Relaxed crystal structures

LaIn2Bi (P4/mmm), relaxed in r2SCAN+rVV10:
{"group": "P4/mmm", "cell": {"a": 4.769, "c": 4.948}, "sites": [["La", "1a", 0, 0, 0], ["In", "2e", 0, 0.5, 0.5], ["Bi", "1c", 0.5, 0.5, 0]]}

Li5Sn2Bi (I4/mmm), relaxed in r2SCAN+rVV10:
{"group": "I4/mmm", "cell": {"a": 4.286, "c": 17.201}, "sites": [["Li", "2a", 0, 0, 0], ["Li", "8g", 0, 0.5, 0.1223], ["Sn", "4e", 0, 0, 0.2386], ["Bi", "2b", 0, 0, 0.5]]}

Li5Sn2Bi (P-3m1), relaxed in r2SCAN+rVV10:
{"group": "P-3m1", "cell": {"a": 4.705, "c": 8.705}, "sites": [["Bi", "1a", 0, 0, 0], ["Li", "1b", 0, 0, 0.5], ["Li", "2d", "1/3", "2/3", 0.0908], ["Li", "2d", "1/3", "2/3", 0.7663], ["Sn", "2d", "1/3", "2/3", 0.4114]]}

Sr3In8Sn3 (Cm), relaxed in r2SCAN+rVV10:
{"group": "Im", "cell": {"a": 11.777, "b": 4.725, "c": 14.451, "beta": 91.69}, "sites": [["Sr", "2a", 0, 0, 0], ["Sr", "2a", -0.0164, 0, 0.3121], ["Sr", "2a", -0.0151, 0, 0.6924], ["In", "2a", 0.2642, 0, 0.1513], ["In", "2a", 0.7102, 0, 0.1399], ["In", "2a", 0.2741, 0, 0.839], ["In", "2a", 0.7069, 0, 0.8743], ["Sn", "2a", 0.364, 0, 0.346], ["Sn", "2a", 0.6221, 0, 0.3421], ["Sn", "2a", 0.3735, 0, 0.6446], ["In", "2a", 0.622, 0, 0.677], ["In", "2a", 0.4577, 0, 0.002], ["In", "2a", 0.1615, 0, 0.5039], ["In", "2a", 0.7779, 0, 0.5082]]}

Zr10Sn5Bi3 (P-62m), relaxed in r2SCAN+rVV10:
{"group": "P-62m", "cell": {"a": 8.853, "c": 5.967}, "sites": [["Zr", "3f", 0.2818, 0, 0], ["Zr", "3g", 0.7242, 0, 0.5], ["Zr", "4h", "1/3", "2/3", 0.2454], ["Sn", "3f", 0.6158, 0, 0], ["Sn", "2e", 0, 0, 0.2459], ["Bi", "3g", 0.3899, 0, 0.5]]}

HoInSn (Cmcm), relaxed in r2SCAN+rVV10:
{"group": "Cmcm", "cell": {"a": 4.438, "b": 15.854, "c": 4.281}, "sites": [["Ho", "4c", 0, 0.0912, 0.25], ["In", "4c", 0, 0.7439, 0.25], ["Sn", "4c", 0, 0.4297, 0.25]]}

Zr10In3Sn3 (P-62m), relaxed in r2SCAN+rVV10:
{"group": "P-62m", "cell": {"a": 8.489, "c": 5.807}, "sites": [["Zr", "3f", 0.2406, 0, 0], ["Zr", "3g", 0.7594, 0, 0.5], ["Zr", "4h", "1/3", "2/3", 0.2504], ["Sn", "3f", 0.6079, 0, 0], ["In", "3g", 0.393, 0, 0.5]]}

Zr10Sn3Sb3 (P-62m), relaxed in r2SCAN+rVV10:
{"group": "P-62m", "cell": {"a": 8.482, "c": 5.756}, "sites": [["Zr", "3f", 0.2526, 0, 0], ["Zr", "3g", 0.7512, 0, 0.5], ["Zr", "4h", "1/3", "2/3", 0.2493], ["Sn", "3f", 0.6119, 0, 0], ["Sb", "3g", 0.3903, 0, 0.5]]}
